Relaxed surfaces of TiSiSb (P4/nmm)

Miller indices refer to the conventional cell with roughly a = 3.6 Å, c = 8.4 Å. A slab's termination, or an adsorbate's site, needn't be the most stable one. Unless it was free, the lattice is the bulk crystal's, which may come from another functional.

A (001) slab with F added as an adsorbate (FSb16Si16Ti16), relaxed in r2SCAN with the first 24 atoms held:
49
Lattice="7.2415 0 0 0 7.2415 0 0 0 29.1988" pbc="T T F"
Sb 2.716 2.716 6.204
Sb 6.336 2.716 6.204
Sb 2.716 6.336 6.204
Sb 6.336 6.336 6.204
Ti 0.905 0.905 7.255
Ti 4.526 0.905 7.255
Ti 0.905 4.526 7.255
Ti 4.526 4.526 7.255
Si 2.716 0.905 9.259
Si 6.336 0.905 9.259
Si 0.905 2.716 9.259
Si 4.526 2.716 9.259
Si 2.716 4.526 9.259
Si 6.336 4.526 9.259
Si 0.905 6.336 9.259
Si 4.526 6.336 9.259
Ti 2.716 2.716 11.202
Ti 6.336 2.716 11.202
Ti 2.716 6.336 11.202
Ti 6.336 6.336 11.202
Sb 0.905 0.905 12.39
Sb 4.526 0.905 12.39
Sb 0.905 4.526 12.39
Sb 4.526 4.526 12.39
Sb 2.716 2.716 14.304
Sb 6.336 2.716 14.304
Sb 2.716 6.336 14.304
Sb 6.336 6.336 14.304
Ti 0.905 0.905 15.489
Ti 4.526 0.905 15.508
Ti 0.905 4.526 15.508
Ti 4.526 4.526 15.485
Si 2.704 0.905 17.448
Si 6.348 0.905 17.448
Si 0.905 2.704 17.448
Si 4.526 2.727 17.448
Si 2.727 4.526 17.448
Si 6.324 4.526 17.448
Si 0.905 6.348 17.448
Si 4.526 6.324 17.448
Ti 2.742 2.742 19.445
Ti 6.31 2.742 19.445
Ti 2.742 6.31 19.445
Ti 6.31 6.31 19.445
Sb 0.905 0.905 20.455
Sb 4.526 0.905 20.465
Sb 0.905 4.526 20.465
Sb 4.526 4.526 20.827
F 0.905 0.905 22.4

A (001) slab with F added as an adsorbate (FSb16Si16Ti16), relaxed in r2SCAN with the first 24 atoms held:
49
Lattice="7.2415 0 0 0 7.2415 0 0 0 29.1988" pbc="T T F"
Sb 2.716 2.716 6.204
Sb 6.336 2.716 6.204
Sb 2.716 6.336 6.204
Sb 6.336 6.336 6.204
Ti 0.905 0.905 7.255
Ti 4.526 0.905 7.255
Ti 0.905 4.526 7.255
Ti 4.526 4.526 7.255
Si 2.716 0.905 9.259
Si 6.336 0.905 9.259
Si 0.905 2.716 9.259
Si 4.526 2.716 9.259
Si 2.716 4.526 9.259
Si 6.336 4.526 9.259
Si 0.905 6.336 9.259
Si 4.526 6.336 9.259
Ti 2.716 2.716 11.202
Ti 6.336 2.716 11.202
Ti 2.716 6.336 11.202
Ti 6.336 6.336 11.202
Sb 0.905 0.905 12.39
Sb 4.526 0.905 12.39
Sb 0.905 4.526 12.39
Sb 4.526 4.526 12.39
Sb 2.716 2.716 14.305
Sb 6.336 2.716 14.307
Sb 2.716 6.336 14.329
Sb 6.337 6.336 14.306
Ti 0.897 0.914 15.496
Ti 4.535 0.914 15.498
Ti 0.897 4.517 15.496
Ti 4.535 4.517 15.498
Si 2.715 0.916 17.424
Si 2.715 4.515 17.424
Si 0.896 6.336 17.424
Si 4.536 6.336 17.423
Si 6.338 0.91 17.459
Si 0.901 2.716 17.46
Si 4.53 2.716 17.459
Si 6.338 4.521 17.459
Ti 2.714 6.336 19.333
Ti 2.711 2.716 19.474
Ti 6.343 6.336 19.471
Ti 6.341 2.716 19.588
Sb 0.961 0.85 20.497
Sb 4.475 0.852 20.463
Sb 0.961 4.581 20.497
Sb 4.475 4.579 20.463
F 6.332 2.716 21.543
